Relaxed crystal structures

PbTiO3 (Pm-3m), relaxed in r2SCANh:
{"group": "Pm-3m", "cell": {"a": 3.923}, "sites": [["Pb", "1a", 0, 0, 0], ["Ti", "1b", 0.5, 0.5, 0.5], ["O", "3c", 0, 0.5, 0.5]]}

Ba2TiO4 (P21/c), relaxed in r2SCANh:
{"group": "P2_1/n", "cell": {"a": 6.139, "b": 7.669, "c": 10.543, "beta": 93.67}, "sites": [["Ba", "4e", 0.2676, 0.3404, 0.5742], ["Ba", "4e", 0.2756, 0.9987, 0.3005], ["Ti", "4e", 0.2394, 0.7802, 0.5829], ["O", "4e", 0.2862, 0.0088, 0.5653], ["O", "4e", 0.0224, 0.7401, 0.6883], ["O", "4e", 0.4945, 0.6758, 0.6375], ["O", "4e", 0.1691, 0.6812, 0.4285]]}

Li2TiO3 (C2/c), relaxed in r2SCANh:
{"group": "C2/c", "cell": {"a": 5.034, "b": 8.739, "c": 9.674, "beta": 100.24}, "sites": [["Li", "8f", 0.2394, 0.0795, -0.0006], ["Li", "4d", 0.25, 0.25, 0.5], ["Li", "4e", 0, 0.0842, 0.25], ["Ti", "4e", 0, 0.4172, 0.25], ["Ti", "4e", 0, 0.7494, 0.25], ["O", "8f", 0.1404, 0.2632, 0.1367], ["O", "8f", 0.1053, 0.5842, 0.1368], ["O", "8f", 0.1391, 0.9058, 0.1343]]}

Na2TiO3 (Cmc21), relaxed in r2SCANh:
{"group": "Cmc2_1", "cell": {"a": 10.714, "b": 6.336, "c": 5.074}, "sites": [["Na", "8b", 0.1674, 0.3407, 0.02], ["Ti", "4a", 0, 0.1624, 0.5509], ["O", "8b", 0.1374, 0.3036, 0.4787], ["O", "4a", 0, 0.115, 0.9152]]}

TiSi2O6 (C2), relaxed in r2SCANh:
{"group": "C2", "cell": {"a": 9.285, "b": 4.898, "c": 5.617, "beta": 88.96}, "sites": [["Ti", "2a", 0, 0.4697, 0], ["Si", "4c", 0.2604, 0.2831, 0.3405], ["O", "4c", 0.1315, 0.2657, 0.1511], ["O", "4c", 0.0911, 0.6835, 0.7849], ["O", "4c", 0.2778, 0.5947, 0.4302]]}

TiSi2O6 (C2/c), relaxed in r2SCANh:
{"group": "I2/a", "cell": {"a": 9.352, "b": 4.814, "c": 11.138, "beta": 89.79}, "sites": [["Ti", "4e", 0.25, 0.9782, 0], ["Si", "8f", 0.0087, 0.2847, 0.1699], ["O", "8f", 0.9852, 0.1088, 0.2928], ["O", "8f", 0.1567, 0.1954, 0.1059], ["O", "8f", 0.8775, 0.2331, 0.0789]]}

TiSi2O6 (P43212), relaxed in r2SCANh:
{"group": "P4_32_12", "cell": {"a": 7.883, "c": 8.526}, "sites": [["Ti", "4a", 0.4151, 0.4151, 0], ["Si", "8b", 0.3315, 0.1108, 0.2704], ["O", "8b", 0.4378, 0.1189, 0.4308], ["O", "8b", 0.1314, 0.1107, 0.3099], ["O", "8b", 0.3753, 0.2732, 0.1613]]}

Ca2TiO4 (Pnma), relaxed in r2SCANh:
{"group": "Pbnm", "cell": {"a": 5.381, "b": 11.345, "c": 6.745}, "sites": [["Ca", "4a", 0, 0, 0], ["Ca", "4c", 0.9929, 0.2778, 0.25], ["Ti", "4c", 0.4351, 0.0962, 0.25], ["O", "4c", 0.775, 0.0929, 0.25], ["O", "4c", 0.2148, 0.4524, 0.25], ["O", "8d", 0.2807, 0.1632, 0.0401]]}

Sr2TiO4 (P21/c), relaxed in r2SCANh:
{"group": "P2_1/n", "cell": {"a": 5.946, "b": 7.283, "c": 10.011, "beta": 95.91}, "sites": [["Sr", "4e", 0.2792, 0.3457, 0.5667], ["Sr", "4e", 0.2865, 0.9986, 0.2971], ["Ti", "4e", 0.2285, 0.7824, 0.5832], ["O", "4e", 0.2896, 0.0171, 0.5546], ["O", "4e", 0.0159, 0.7558, 0.7006], ["O", "4e", 0.4936, 0.6653, 0.6366], ["O", "4e", 0.1412, 0.6668, 0.4252]]}

Ca2TiO4 (P21/c), relaxed in r2SCANh:
{"group": "P2_1/n", "cell": {"a": 5.746, "b": 6.964, "c": 9.498, "beta": 97.96}, "sites": [["Ca", "4e", 0.291, 0.3465, 0.561], ["Ca", "4e", 0.2948, 1.0052, 0.2922], ["Ti", "4e", 0.2144, 0.7818, 0.5822], ["O", "4e", 0.2839, 0.0225, 0.5433], ["O", "4e", 0.0071, 0.7621, 0.7117], ["O", "4e", 0.4925, 0.6551, 0.633], ["O", "4e", 0.111, 0.6529, 0.42]]}

Ca2TiO4 (Fd-3m), relaxed in r2SCANh:
{"group": "Fd-3m", "origin": 2, "cell": {"a": 9.073}, "sites": [["Ti", "8a", 0.125, 0.125, 0.125], ["Ca", "16d", 0.5, 0.5, 0.5], ["O", "32e", 0.2425, 0.2425, 0.2425]]}

Y2Ti2O7 (Fd-3m), relaxed in r2SCANh:
{"group": "Fd-3m", "origin": 2, "cell": {"a": 10.07}, "sites": [["Ti", "16c", 0, 0, 0], ["Y", "16d", 0.5, 0.5, 0.5], ["O", "48f", 0.3294, 0.125, 0.125], ["O", "8b", 0.375, 0.375, 0.375]]}

Sr2TiO4 (Pnma), relaxed in r2SCANh:
{"group": "Pbnm", "cell": {"a": 5.58, "b": 11.981, "c": 7.21}, "sites": [["Sr", "4a", 0, 0, 0], ["Sr", "4c", 0.9924, 0.2805, 0.25], ["Ti", "4c", 0.4353, 0.0972, 0.25], ["O", "4c", 0.7635, 0.0935, 0.25], ["O", "4c", 0.2057, 0.4601, 0.25], ["O", "8d", 0.2921, 0.1625, 0.0522]]}
